Relaxed point defects in Na3NbSe4 (Fdd2)

Each is one defect in a periodic cell, named by the atoms that it adds and removes. Nearby atoms may have rearranged, and its site needn't be the most stable one. Unless it was free, the lattice is the bulk crystal's, which may come from another functional.

One interstitial Na atom (Na49Nb16Se64, charge +1), relaxed in r2SCAN+rVV10:
129
Lattice="14.0179 0 -4.0994 0 -14.7618 4.0994 0 0 -16.3977" pbc="T T T"
Se 12.53 -1.615 -18.453
Na 6.955 -0.091 -18.259
Nb 10.584 -0.267 -18.107
Na 11.378 -4.148 -17.307
Na 7.725 -3.747 -16.532
Se 5.506 -5.817 -16.373
Se 9.146 -1.122 -16.374
Se 8.736 -9.137 -16.297
Nb 10.541 -7.556 -15.993
Se 4.77 -0.014 -16.012
Se 9.658 -5.469 -15.177
Na 4.415 -3.223 -15.243
Se 4.4 -9.347 -15.072
Na 13.422 -11.123 -14.551
Na 0.764 -3.648 -14.484
Na 7.04 -7.418 -14.441
Se 12.459 -1.381 -14.411
Se 12.059 -8.372 -14.291
Se 2.148 -6.274 -14.271
Se 7.228 -11.911 -13.855
Nb 13.745 -3.336 -13.904
Se 7.074 -2.743 -13.861
Na 9.967 -10.264 -13.757
Se 11.318 -12.82 -13.331
Se 2.727 -1.935 -13.112
Na 3.741 -12.047 -12.817
Na 10.193 -2.69 -12.838
Na 10.411 -6.511 -12.476
Na 3.662 -8.2 -12.427
Na 0.11 -0.094 -12.419
Se 1.419 -10.057 -12.314
Se 5.462 -5.929 -12.327
Se 12.592 -4.659 -12.266
Se 8.467 -8.667 -12.101
Na 0.158 -7.445 -12.139
Na 13.981 -7.244 -12.115
Nb 7.234 -10.731 -11.766
Se 13.802 -10.149 -11.776
Se 0.033 -4.584 -11.828
Nb 6.752 -3.972 -11.83
Se 5.051 -10.256 -10.87
Se 8.878 -4.617 -10.863
Na 3.145 -4.626 -10.813
Na 10.646 -13.889 -10.549
Na 3.415 -0.767 -10.45
Se 1.571 -13.192 -10.317
Se 12.483 -1.519 -10.328
Na 10.706 -9.949 -10.228
Se 5.575 -2.657 -10.187
Se 8.446 -12.022 -10.149
Na 6.979 -7.185 -10.122
Na 6.982 -0.127 -10.067
Na 7.088 -14.624 -10.02
Nb 3.491 -14.574 -9.874
Nb 10.566 -0.137 -9.885
Se 2.32 -7.444 -9.834
Se 11.708 -7.185 -9.787
Se 1.857 -2.672 -8.856
Se 12.144 -12.108 -8.766
Na 11.362 -3.708 -8.681
Na 2.639 -11.051 -8.539
Na 6.344 -10.956 -8.311
Na 7.667 -3.755 -8.339
Se 4.896 -13.589 -8.178
Se 8.551 -8.846 -8.173
Se 9.148 -1.171 -8.214
Se 5.4 -5.734 -8.13
Se 9.303 -14.681 -7.816
Nb 3.533 -7.208 -7.766
Se 4.719 -0.037 -7.771
Nb 10.46 -7.434 -7.749
Na 4.318 -3.126 -7.089
Se 4.378 -9.312 -6.901
Se 9.682 -5.333 -6.848
Na 9.688 -10.961 -6.435
Se 1.59 -13.263 -6.252
Na 13.344 -11.153 -6.286
Na 0.687 -3.637 -6.301
Na 6.964 -7.332 -6.193
Se 12.46 -1.485 -6.24
Se 11.882 -8.499 -6.114
Se 2.049 -6.305 -6.096
Na 7.039 -0.006 -5.937
Se 6.934 -11.988 -5.663
Nb 0.207 -11.38 -5.671
Nb 13.789 -3.393 -5.665
Se 6.968 -2.852 -5.666
Se 11.355 -12.794 -4.863
Se 2.647 -1.902 -4.903
Na 10.114 -2.946 -4.841
Na 3.768 -12.026 -4.551
Na 3.582 -8.196 -4.274
Na 10.43 -6.607 -4.247
Na 0.06 -14.736 -4.133
Se 1.376 -10.04 -4.052
Se 8.594 -8.865 -4.104
Se 5.426 -6.006 -4.05
Na 14.016 -0.007 -4.142
Se 12.629 -4.716 -4.02
Na 0.048 -7.496 -3.898
Se 9.302 -0.249 -3.768
Nb 7.231 -10.787 -3.626
Se 13.958 -10.125 -3.644
Se 0.092 -4.635 -3.584
Nb 6.719 -4.042 -3.605
Se 5.131 -10.097 -2.651
Se 8.865 -4.705 -2.69
Na 10.893 -10.17 -2.6
Na 3.167 -4.658 -2.564
Na 10.62 -14.056 -2.305
Na 3.418 -0.805 -2.253
Se 1.607 -13.116 -2.079
Se 8.363 -12.215 -2.054
Na 7.067 -7.394 -1.991
Se 5.594 -2.685 -1.962
Se 11.763 -7.341 -1.651
Nb 3.481 -14.549 -1.612
Se 2.349 -7.475 -1.586
Na 2.655 -10.636 -0.756
Se 12.175 -12.109 -0.695
Se 1.887 -2.685 -0.62
Na 0.01 -14.743 -0.152
Na 6.292 -11.017 -0.112
Se 4.954 -13.641 0.082
Na 0.018 -7.245 0.22
Na 9.547 -12.202 0.535
Nb 3.607 -7.228 0.46
Se 1.585 -13.33 1.949
Nb 0.272 -11.393 2.457

One interstitial Nb atom (Na48Nb17Se64, charge +5), loosely relaxed in r2SCAN+rVV10:
129
Lattice="14.0179 0 -4.0994 0 -14.7618 4.0994 0 0 -16.3977" pbc="T T T"
Se 12.392 -1.699 -18.619
Nb 10.566 -0.221 -18.069
Na 6.998 -0.096 -18.114
Na 11.248 -3.993 -17.071
Na 13.993 -0.326 -16.605
Na 7.692 -3.748 -16.525
Se 9.143 -1.212 -16.397
Nb 10.507 -7.62 -15.97
Se 13.906 -4.865 -15.859
Se 4.639 -0.004 -15.941
Na 9.667 -11.584 -15.208
Se 9.648 -5.534 -15.114
Na 4.431 -3.19 -15.141
Na 13.316 -11.255 -14.577
Na 7.101 -7.351 -14.501
Na 0.65 -3.699 -14.503
Se 12.411 -1.497 -14.478
Se 11.98 -8.652 -14.301
Se 2.243 -6.207 -14.146
Se 6.926 -11.994 -13.924
Nb 13.656 -3.453 -13.931
Se 7.091 -2.785 -13.76
Na 13.872 -6.75 -13.35
Se 11.42 -12.889 -13.071
Se 2.645 -2.017 -13.086
Na 3.971 -12.025 -13.049
Na 10.066 -2.779 -12.837
Na 3.741 -8.301 -12.573
Na 10.426 -6.637 -12.498
Se 8.63 -8.868 -12.397
Na 0.079 -7.777 -12.392
Se 5.497 -6.029 -12.371
Na 0.052 -14.728 -12.32
Se 1.54 -10.23 -12.227
Se 12.469 -4.62 -12.191
Nb 7.317 -10.796 -11.884
Nb 6.782 -4.109 -11.778
Na 3.035 -4.576 -11.301
Na 10.876 -10.449 -11.239
Se 5.237 -10.091 -10.845
Se 8.893 -4.828 -10.83
Na 10.549 -14.123 -10.489
Na 3.489 -0.99 -10.501
Se 8.514 -12.124 -10.262
Na 7.003 -7.427 -10.326
Se 12.455 -1.457 -10.337
Se 1.471 -13.234 -10.065
Se 2.454 -7.518 -10.078
Se 5.591 -2.879 -10.065
Na 6.959 -0.236 -10.145
Na 7.034 -14.672 -10.039
Nb 10.511 -0.129 -9.876
Nb 3.424 -14.618 -9.777
Se 12.305 -7.579 -9.763
Na 2.737 -10.675 -9.47
Se 1.835 -2.873 -8.976
Se 12.254 -12.442 -8.709
Na 6.406 -11.136 -8.428
Na 11.445 -3.376 -8.447
Se 8.651 -8.946 -8.342
Na 7.759 -3.868 -8.334
Se 9.139 -1.209 -8.215
Na 0.168 -0.351 -8.235
Se 4.894 -13.683 -8.088
Se 5.37 -6.088 -8.013
Nb 10.574 -7.641 -7.875
Nb 3.342 -7.298 -7.885
Se 9.266 -14.675 -7.823
Se 0.004 -10.512 -7.371
Na 4.371 -2.957 -7.236
Na 9.689 -11.509 -7.068
Se 9.898 -5.499 -7.035
Se 3.397 -9.442 -6.742
Na 13.674 -6.655 -6.744
Se 1.543 -6.262 -6.512
Na 0.541 -3.434 -6.432
Se 1.552 -13.498 -6.292
Se 12.45 -1.412 -6.222
Se 11.719 -8.681 -6.075
Na 7.265 -7.172 -6.107
Na 13.148 -11.17 -5.992
Nb 0.58 -8.58 -6.05
Se 7.121 -11.969 -5.792
Se 6.997 -2.773 -5.762
Nb 13.929 -3.242 -5.74
Se 2.373 -1.421 -5.357
Na 4.264 -12.087 -5.272
Nb 0.451 -11.831 -5.056
Se 11.214 -12.773 -4.828
Na 10.256 -2.662 -4.537
Na 13.846 -14.587 -4.253
Se 12.8 -4.862 -4.348
Na 10.438 -6.55 -4.229
Se 8.558 -8.761 -4.092
Se 5.395 -5.894 -4.132
Na 3.699 -8.096 -3.973
Se 4.782 -14.69 -3.88
Se 0.969 -9.494 -3.884
Nb 7.275 -10.757 -3.718
Se 0.509 -4.253 -3.734
Nb 6.711 -3.936 -3.69
Se 5.052 -10.298 -2.88
Se 8.853 -4.598 -2.752
Se 1.535 -12.565 -2.693
Na 10.827 -10.149 -2.575
Na 3.366 -0.809 -2.592
Na 3.322 -4.627 -2.303
Na 10.544 -14.006 -2.226
Se 8.403 -12.089 -2.068
Se 5.567 -2.572 -2.065
Nb 3.379 -14.163 -2.028
Na 7.159 -7.218 -2.015
Na 7.019 -14.634 -1.83
Se 11.692 -7.301 -1.652
Se 2.271 -7.374 -1.484
Se 12.212 -12.134 -0.703
Na 2.723 -10.648 -0.612
Se 1.917 -2.493 -0.548
Na 6.372 -10.93 -0.255
Se 4.726 -13.39 -0.211
Se 8.631 -9.019 -0.046
Se 5.48 -5.7 -0.025
Se 9.253 -14.661 0.433
Se 0 -10.045 0.545
Nb 3.636 -7.136 0.501
Na 0.083 -7.243 0.63
Se 4.502 -9.264 1.235
Se 1.595 -13.343 1.829
Nb 0.313 -11.433 2.475

One interstitial Nb atom (Na48Nb17Se64, charge +4, atomic moments summing to 0.8 μB), loosely relaxed in r2SCAN+rVV10:
129
Lattice="14.0179 0 -4.0994 0 -14.7618 4.0994 0 0 -16.3977" pbc="T T T"
Se 12.425 -1.676 -18.604
Nb 10.574 -0.224 -18.071
Na 7.008 -0.12 -18.112
Na 11.245 -3.888 -16.987
Na 7.69 -3.753 -16.524
Se 5.483 -5.703 -16.413
Se 9.16 -1.215 -16.382
Nb 10.504 -7.6 -15.985
Se 4.684 -0.065 -15.973
Se 13.91 -4.838 -15.855
Na 9.657 -11.602 -15.244
Se 9.641 -5.522 -15.107
Na 4.432 -3.183 -15.146
Na 13.315 -11.235 -14.565
Na 7.1 -7.372 -14.489
Na 0.648 -3.692 -14.508
Se 12.444 -1.454 -14.499
Se 11.986 -8.61 -14.33
Se 2.231 -6.208 -14.149
Se 6.935 -12.007 -13.916
Nb 13.671 -3.415 -13.931
Se 7.1 -2.792 -13.758
Na 13.895 -6.722 -13.323
Se 11.395 -12.882 -13.085
Se 2.644 -2.004 -13.09
Na 3.946 -12.072 -13.008
Na 10.082 -2.731 -12.803
Na 3.737 -8.306 -12.574
Na 10.447 -6.648 -12.473
Na 0.018 -0.169 -12.477
Se 8.634 -8.872 -12.375
Na 0.079 -7.723 -12.386
Se 5.494 -6.031 -12.364
Se 1.518 -10.193 -12.254
Se 12.459 -4.579 -12.206
Nb 7.312 -10.801 -11.881
Nb 6.782 -4.108 -11.776
Se 13.879 -10.46 -11.571
Na 3.038 -4.583 -11.278
Na 10.847 -10.38 -11.005
Se 5.218 -10.111 -10.853
Se 8.895 -4.82 -10.827
Na 10.58 -14.082 -10.468
Na 3.472 -0.945 -10.49
Se 12.478 -1.424 -10.365
Se 8.493 -12.13 -10.252
Na 6.979 -7.434 -10.313
Se 1.512 -13.236 -10.208
Se 2.454 -7.528 -10.092
Se 5.583 -2.87 -10.077
Na 6.951 -0.235 -10.131
Na 7.039 -14.679 -10.045
Nb 10.524 -0.12 -9.876
Nb 3.442 -14.627 -9.819
Se 12.284 -7.544 -9.75
Na 2.696 -10.705 -9.433
Se 1.848 -2.853 -8.958
Se 12.253 -12.353 -8.739
Na 11.444 -3.412 -8.498
Na 6.385 -11.13 -8.421
Se 8.634 -8.943 -8.351
Na 7.747 -3.873 -8.336
Na 0.19 -0.23 -8.291
Se 9.15 -1.221 -8.226
Se 4.905 -13.677 -8.139
Se 5.358 -6.108 -8.023
Nb 10.565 -7.637 -7.878
Nb 3.321 -7.319 -7.888
Se 9.258 -14.654 -7.812
Na 4.374 -2.969 -7.196
Na 9.69 -11.484 -7.059
Se 9.872 -5.503 -7.019
Na 13.705 -6.758 -6.777
Se 3.326 -9.473 -6.735
Se 1.544 -6.252 -6.547
Na 0.558 -3.412 -6.424
Se 1.679 -13.38 -6.274
Se 12.47 -1.451 -6.274
Na 13.169 -11.217 -6.079
Se 11.697 -8.7 -6.08
Nb 0.571 -8.581 -6.083
Na 7.267 -7.202 -6.137
Se 7.073 -11.961 -5.779
Nb 13.933 -3.29 -5.771
Se 7.016 -2.789 -5.759
Nb 0.419 -11.657 -5.237
Se 2.433 -1.515 -5.248
Na 4.203 -12.107 -5.103
Se 11.21 -12.763 -4.824
Na 10.316 -2.694 -4.505
Na 13.925 -14.561 -4.322
Se 12.803 -4.882 -4.349
Na 10.433 -6.552 -4.242
Se 5.391 -5.924 -4.15
Se 8.568 -8.773 -4.095
Na 3.64 -8.112 -3.998
Se 0.912 -9.51 -3.876
Se 4.761 -14.723 -3.838
Nb 7.273 -10.755 -3.708
Se 0.499 -4.335 -3.75
Nb 6.716 -3.97 -3.698
Se 13.999 -10.098 -3.598
Se 5.079 -10.222 -2.835
Se 1.566 -12.679 -2.66
Se 8.851 -4.619 -2.743
Na 10.835 -10.155 -2.584
Na 3.405 -0.794 -2.535
Na 3.345 -4.646 -2.287
Na 10.554 -14.026 -2.231
Se 8.396 -12.105 -2.066
Se 5.586 -2.599 -2.073
Nb 3.371 -14.224 -1.954
Na 7.112 -7.267 -2.029
Na 6.991 -14.641 -1.806
Se 11.687 -7.296 -1.67
Se 2.293 -7.384 -1.479
Se 12.197 -12.123 -0.698
Na 2.732 -10.713 -0.639
Se 1.917 -2.528 -0.575
Se 4.739 -13.387 -0.169
Na 6.38 -10.939 -0.232
Se 8.628 -9.014 -0.046
Se 9.257 -14.703 0.425
Nb 3.639 -7.14 0.51
Na 0.084 -7.287 0.618
Se 4.493 -9.274 1.238
Se 1.587 -13.353 1.858
Nb 0.3 -11.435 2.469
Na 0.041 -14.757 4.039

Se in place of one Na atom (Na47Nb16Se65, charge +1), loosely relaxed in r2SCAN+rVV10:
128
Lattice="14.0179 0 -4.0994 0 -14.7618 4.0994 0 0 -16.3977" pbc="T T T"
Na 7.048 -0.133 -18.399
Se 12.77 -1.302 -18.107
Nb 10.602 -0.057 -17.994
Na 11.457 -4.224 -17.398
Na 7.774 -3.762 -16.574
Se 9.164 -1.061 -16.355
Se 14.003 -0.033 -16.27
Nb 10.488 -7.535 -16.02
Na 9.571 -11.556 -15.525
Na 4.5 -3.125 -15.545
Se 9.749 -5.384 -15.2
Na 13.211 -11.18 -14.49
Na 7 -7.408 -14.469
Na 0.837 -3.594 -14.479
Se 11.937 -8.473 -14.337
Se 2.081 -6.309 -14.329
Se 12.535 -1.337 -14.332
Se 7.003 -12.02 -13.914
Nb 13.79 -3.382 -13.898
Se 7.066 -2.746 -13.918
Na 4.023 -11.813 -13.292
Se 10.981 -12.574 -13.197
Se 3.059 -2.181 -13.206
Na 10.037 -2.778 -13.055
Na 3.591 -8.198 -12.508
Na 10.375 -6.582 -12.535
Se 8.566 -8.814 -12.358
Se 5.472 -5.979 -12.375
Se 12.56 -4.67 -12.301
Na 0.081 -7.567 -12.166
Na 13.938 -7.284 -12.169
Se 1.464 -10.216 -12.11
Se 4.535 -14.58 -11.899
Nb 7.292 -10.779 -11.873
Nb 6.736 -4.002 -11.893
Se 13.959 -10.206 -11.825
Se 0.067 -4.605 -11.831
Se 5.155 -10.123 -10.958
Na 10.863 -10.127 -10.919
Na 3.177 -4.66 -10.923
Se 8.87 -4.64 -10.944
Na 10.68 -13.876 -10.478
Na 3.303 -0.901 -10.49
Na 6.995 -7.409 -10.264
Se 8.417 -12.077 -10.184
Se 5.578 -2.705 -10.23
Se 12.452 -1.622 -10.207
Na 7.005 -14.605 -10.097
Na 6.937 -0.153 -10.143
Se 1.253 -13.482 -9.9
Se 2.289 -7.432 -9.871
Se 11.682 -7.313 -9.858
Nb 3.429 -14.695 -9.79
Nb 10.553 -0.194 -9.844
Na 2.606 -10.588 -9.178
Na 11.312 -4.18 -9.124
Se 12.11 -11.968 -8.808
Se 1.899 -2.827 -8.817
Na 6.29 -11.019 -8.367
Na 7.658 -3.767 -8.377
Se 8.565 -8.964 -8.19
Se 5.43 -5.817 -8.207
Se 9.071 -1.124 -8.175
Se 4.829 -13.668 -8.126
Na 13.971 -14.739 -8.039
Se 9.339 -14.73 -7.816
Nb 10.46 -7.55 -7.787
Nb 3.523 -7.223 -7.806
Se 4.615 -0.075 -7.846
Se 13.948 -4.663 -7.633
Na 9.641 -11.54 -7.031
Se 4.299 -9.362 -6.987
Na 4.315 -3.293 -6.989
Se 9.646 -5.42 -6.946
Na 6.991 -7.38 -6.251
Na 13.332 -11.102 -6.238
Na 0.649 -3.665 -6.246
Se 12.443 -1.396 -6.169
Se 1.468 -13.452 -6.109
Se 11.941 -8.472 -6.114
Se 2.053 -6.293 -6.126
Se 6.992 -12.027 -5.663
Nb 0.224 -11.415 -5.685
Se 6.963 -2.735 -5.668
Nb 13.718 -3.342 -5.647
Na 9.981 -2.958 -5.105
Se 11.351 -12.824 -4.918
Se 2.625 -1.948 -4.902
Na 3.95 -12.018 -4.794
Na 3.603 -8.187 -4.33
Na 10.445 -6.572 -4.298
Se 8.593 -8.821 -4.162
Na -0.001 -0.018 -4.186
Se 1.452 -10.119 -4.087
Se 5.399 -5.927 -4.148
Na 0.045 -7.542 -3.983
Na 13.945 -7.168 -3.973
Se 12.553 -4.536 -3.895
Se 9.522 -0.171 -3.719
Nb 7.302 -10.767 -3.647
Nb 6.7 -3.984 -3.638
Se 8.848 -4.655 -2.771
Na 10.953 -10.153 -2.737
Se 5.164 -10.094 -2.742
Na 3.066 -4.636 -2.689
Na 10.607 -13.962 -2.297
Na 3.431 -0.785 -2.301
Na 7.018 -14.621 -2.05
Na 7.004 -7.373 -2.08
Se 1.538 -13.155 -2.009
Se 8.438 -12.092 -1.972
Se 5.602 -2.646 -1.945
Nb 3.432 -14.592 -1.657
Se 2.297 -7.456 -1.67
Se 11.739 -7.352 -1.68
Na 2.667 -10.579 -0.95
Se 12.171 -12.08 -0.691
Se 1.857 -2.675 -0.684
Na 6.307 -10.981 -0.176
Se 4.944 -13.656 -0.021
Se 8.56 -8.912 -0.034
Se 5.447 -5.831 -0.023
Nb 3.542 -7.233 0.392
Se 0.056 -10.084 0.552
Se 4.335 -9.366 1.236
Se 1.574 -13.359 2.004
Nb 0.304 -11.407 2.534
Na 0.023 -14.757 4.082

Se in place of one Na atom (Na47Nb16Se65, charge +3), loosely relaxed in r2SCAN+rVV10:
128
Lattice="14.0179 0 -4.0994 0 -14.7618 4.0994 0 0 -16.3977" pbc="T T T"
Se 12.821 -1.586 -18.396
Nb 10.738 -0.311 -17.965
Na 11.389 -4.255 -17.34
Na 7.659 -3.866 -16.569
Se 9.254 -1.306 -16.387
Nb 10.451 -7.509 -16.027
Se 4.474 -0.075 -15.822
Na 4.379 -3.354 -15.459
Na 9.667 -11.453 -15.386
Se 9.66 -5.389 -15.176
Se 12.689 -1.289 -14.58
Na 13.213 -10.973 -14.519
Na 6.983 -7.43 -14.481
Na 0.811 -3.806 -14.511
Se 2.11 -6.376 -14.367
Se 11.91 -8.42 -14.334
Se 6.881 -2.702 -13.98
Se 7.159 -12.16 -13.902
Nb 13.85 -3.38 -13.944
Na 4.075 -11.918 -13.375
Na 9.909 -2.83 -13.221
Se 11.764 -13.097 -12.836
Se 2.145 -1.599 -12.757
Na 3.641 -8.234 -12.502
Na 10.341 -6.557 -12.512
Se 0.017 -0.044 -12.497
Se 8.565 -8.85 -12.382
Se 5.413 -5.955 -12.401
Se 12.475 -4.54 -12.386
Na 0.069 -7.62 -12.252
Se 1.506 -10.2 -12.157
Na 13.931 -7.147 -12.229
Nb 7.325 -10.841 -11.889
Nb 6.663 -3.967 -11.937
Se 9.283 -0.067 -11.91
Se 13.88 -10.057 -11.795
Se 0.15 -4.702 -11.797
Se 5.153 -10.267 -11.006
Se 8.811 -4.563 -10.993
Na 10.751 -9.938 -10.625
Na 3.278 -4.792 -10.614
Na 10.596 -13.997 -10.289
Na 7.047 -7.327 -10.313
Se 5.489 -2.652 -10.306
Se 12.494 -1.605 -10.297
Se 1.227 -13.146 -10.214
Se 8.467 -12.098 -10.186
Na 3.353 -0.762 -10.22
Na 7.005 -0.185 -9.979
Na 6.91 -14.546 -9.913
Se 11.711 -7.132 -9.87
Nb 10.581 -0.218 -9.877
Se 2.307 -7.515 -9.85
Nb 3.27 -14.405 -9.729
Na 2.633 -10.502 -9.102
Na 11.272 -3.97 -8.955
Se 12.09 -11.925 -8.789
Se 1.913 -2.864 -8.754
Na 6.394 -10.914 -8.364
Na 7.588 -3.717 -8.388
Se 8.62 -8.9 -8.276
Se 5.423 -5.792 -8.258
Se 9.175 -1.182 -8.151
Na 14.012 -14.737 -8.122
Se 4.724 -13.42 -8.112
Nb 10.486 -7.453 -7.815
Nb 3.545 -7.227 -7.796
Se 14.012 -4.701 -7.604
Se 4.378 -9.332 -6.956
Na 9.701 -11.339 -6.894
Se 9.596 -5.375 -6.939
Na 4.28 -3.495 -6.737
Se 1.343 -13.445 -6.354
Na 7.018 -7.35 -6.285
Se 12.462 -1.418 -6.254
Na 13.379 -11.071 -6.248
Se 11.963 -8.428 -6.172
Na 0.613 -3.679 -6.224
Se 2.067 -6.28 -6.135
Se 7.053 -12.048 -5.684
Nb 0.168 -11.378 -5.741
Nb 13.728 -3.355 -5.652
Se 6.965 -2.644 -5.625
Na 9.982 -2.908 -5.118
Se 11.389 -12.847 -4.964
Na 4.055 -11.925 -4.909
Se 2.596 -1.912 -4.911
Na 3.646 -8.192 -4.308
Na 10.415 -6.563 -4.319
Na 0.01 0.001 -4.257
Se 1.513 -10.194 -4.162
Se 8.634 -8.84 -4.211
Se 5.387 -5.885 -4.199
Na 0.092 -7.577 -4.046
Na 13.939 -7.17 -4.048
Se 12.509 -4.552 -3.94
Se 4.698 -14.736 -3.713
Nb 7.352 -10.786 -3.662
Nb 6.684 -3.951 -3.631
Se 8.829 -4.627 -2.768
Se 5.217 -10.121 -2.749
Na 10.922 -10.107 -2.63
Na 3.092 -4.706 -2.576
Na 10.679 -13.923 -2.338
Na 3.387 -0.833 -2.309
Na 7.011 -7.402 -2.157
Se 1.546 -13.15 -2.079
Na 7.115 -0.265 -2.064
Na 7.041 -14.554 -1.979
Se 8.503 -12.088 -1.975
Se 5.56 -2.666 -1.91
Nb 3.441 -14.563 -1.656
Se 2.301 -7.588 -1.688
Se 11.707 -7.285 -1.68
Na 2.711 -10.735 -0.825
Se 12.187 -12.061 -0.634
Se 1.851 -2.7 -0.609
Na 6.372 -11.026 -0.172
Se 8.562 -8.926 -0.06
Se 5.433 -5.905 -0.099
Se 4.903 -13.629 0.033
Nb 3.556 -7.331 0.356
Se 9.613 -14.735 0.467
Se 0.007 -10.069 0.565
Se 4.393 -9.424 1.251
Se 1.587 -13.344 1.941
Nb 0.308 -11.404 2.525
Na -0.001 -14.741 3.938

Se in place of one Na atom (Na47Nb16Se65, charge -1), loosely relaxed in r2SCAN+rVV10:
128
Lattice="14.0179 0 -4.0994 0 -14.7618 4.0994 0 0 -16.3977" pbc="T T T"
Se 12.492 -1.551 -18.458
Na 6.97 -0.074 -18.282
Nb 10.586 -0.134 -18.064
Na 11.405 -4.055 -17.228
Na 7.744 -3.737 -16.546
Se 9.113 -1.076 -16.406
Nb 10.498 -7.539 -16.02
Na 4.457 -3.06 -15.428
Na 9.684 -11.518 -15.312
Se 9.706 -5.413 -15.179
Na 13.371 -11.125 -14.495
Na 7.06 -7.353 -14.489
Na 0.751 -3.587 -14.513
Se 12.344 -1.455 -14.435
Se 11.972 -8.465 -14.348
Se 2.094 -6.258 -14.329
Se 7.046 -11.946 -13.927
Nb 13.843 -3.283 -13.859
Se 7.063 -2.71 -13.911
Se 2.822 -1.983 -13.218
Se 11.332 -12.751 -13.148
Na 3.918 -11.962 -13.007
Na 10.127 -2.761 -12.977
Na 3.648 -8.177 -12.54
Na 10.463 -6.512 -12.534
Se 8.622 -8.762 -12.372
Se 5.502 -5.98 -12.409
Se 1.456 -10.067 -12.277
Na 0.209 -0.276 -12.332
Na 0.102 -7.465 -12.159
Se 12.608 -4.591 -12.199
Se 4.724 -14.706 -11.96
Nb 7.326 -10.719 -11.89
Nb 6.741 -3.987 -11.89
Se 0.033 -4.541 -11.801
Na 3.129 -4.45 -11.337
Se 5.187 -10.087 -10.962
Na 10.929 -10.114 -10.951
Se 8.885 -4.619 -10.929
Na 10.647 -13.931 -10.497
Na 7.06 -7.346 -10.274
Se 5.51 -2.714 -10.301
Se 1.493 -13.241 -10.247
Se 8.472 -12.049 -10.243
Se 12.409 -1.537 -10.229
Na 6.755 -0.13 -10.178
Na 7.037 -14.582 -10.089
Nb 3.469 -14.565 -9.88
Se 2.385 -7.486 -9.901
Se 11.711 -7.33 -9.88
Nb 10.495 -0.13 -9.847
Se 1.743 -1.628 -9.441
Na 11.347 -4.211 -9.214
Se 12.139 -11.976 -8.892
Na 2.726 -10.834 -8.935
Se 2.161 -3.823 -8.607
Na 6.346 -10.985 -8.396
Na 7.659 -3.71 -8.41
Na 13.725 -14.556 -8.198
Se 4.874 -13.53 -8.234
Se 8.585 -8.967 -8.22
Se 5.538 -5.844 -8.207
Se 9.016 -1.042 -8.184
Na 0.005 -7.142 -8.149
Se 9.277 -14.68 -7.82
Nb 10.479 -7.546 -7.815
Nb 3.605 -7.234 -7.843
Se 0.03 -10.058 -7.731
Se 13.991 -4.681 -7.694
Se 4.723 -0.186 -7.715
Na 9.655 -11.552 -7.12
Se 4.393 -9.352 -6.968
Se 9.676 -5.419 -6.997
Na 4.407 -3.456 -6.72
Na 13.317 -11.12 -6.321
Na 7.011 -7.426 -6.273
Se 1.54 -13.289 -6.242
Se 2.13 -6.299 -6.163
Na 0.634 -3.555 -6.176
Se 12.442 -1.416 -6.218
Se 11.949 -8.465 -6.132
Se 7.006 -12.011 -5.692
Nb 0.277 -11.338 -5.721
Nb 13.729 -3.371 -5.704
Se 7.115 -2.767 -5.643
Se 11.309 -12.757 -4.93
Se 2.638 -1.962 -4.807
Na 3.84 -12.203 -4.672
Na 10.16 -2.74 -4.693
Na 3.634 -8.216 -4.357
Na 10.427 -6.566 -4.34
Se 8.567 -8.787 -4.152
Se 5.429 -5.927 -4.172
Se 1.459 -10.08 -4.036
Na 0.064 -7.553 -4.018
Na 13.979 -7.218 -3.982
Se 12.589 -4.659 -4.018
Nb 7.283 -10.756 -3.678
Nb 6.763 -4.009 -3.628
Se 5.14 -10.131 -2.746
Na 10.907 -10.129 -2.737
Se 8.885 -4.693 -2.691
Na 3.1 -4.583 -2.732
Na 10.616 -13.941 -2.279
Na 3.418 -0.751 -2.224
Se 1.575 -13.187 -2.08
Na 6.978 -7.385 -2.061
Se 8.435 -12.064 -2.019
Se 5.614 -2.655 -2.001
Na 7.047 -14.625 -1.85
Se 2.334 -7.395 -1.685
Se 11.746 -7.316 -1.675
Nb 3.459 -14.621 -1.613
Na 2.646 -10.58 -0.977
Se 12.155 -11.994 -0.689
Se 1.856 -2.71 -0.703
Na 6.314 -11.003 -0.188
Na 0 -14.732 -0.126
Na 13.99 -14.731 -0.009
Se 8.593 -8.946 -0.039
Se 5.469 -5.772 -0.02
Se 4.923 -13.641 0.056
Se 9.339 -14.702 0.371
Se 0.002 -10.11 0.445
Nb 3.563 -7.176 0.381
Se 4.343 -9.317 1.188
Se 1.543 -13.327 1.984
Nb 0.279 -11.358 2.473
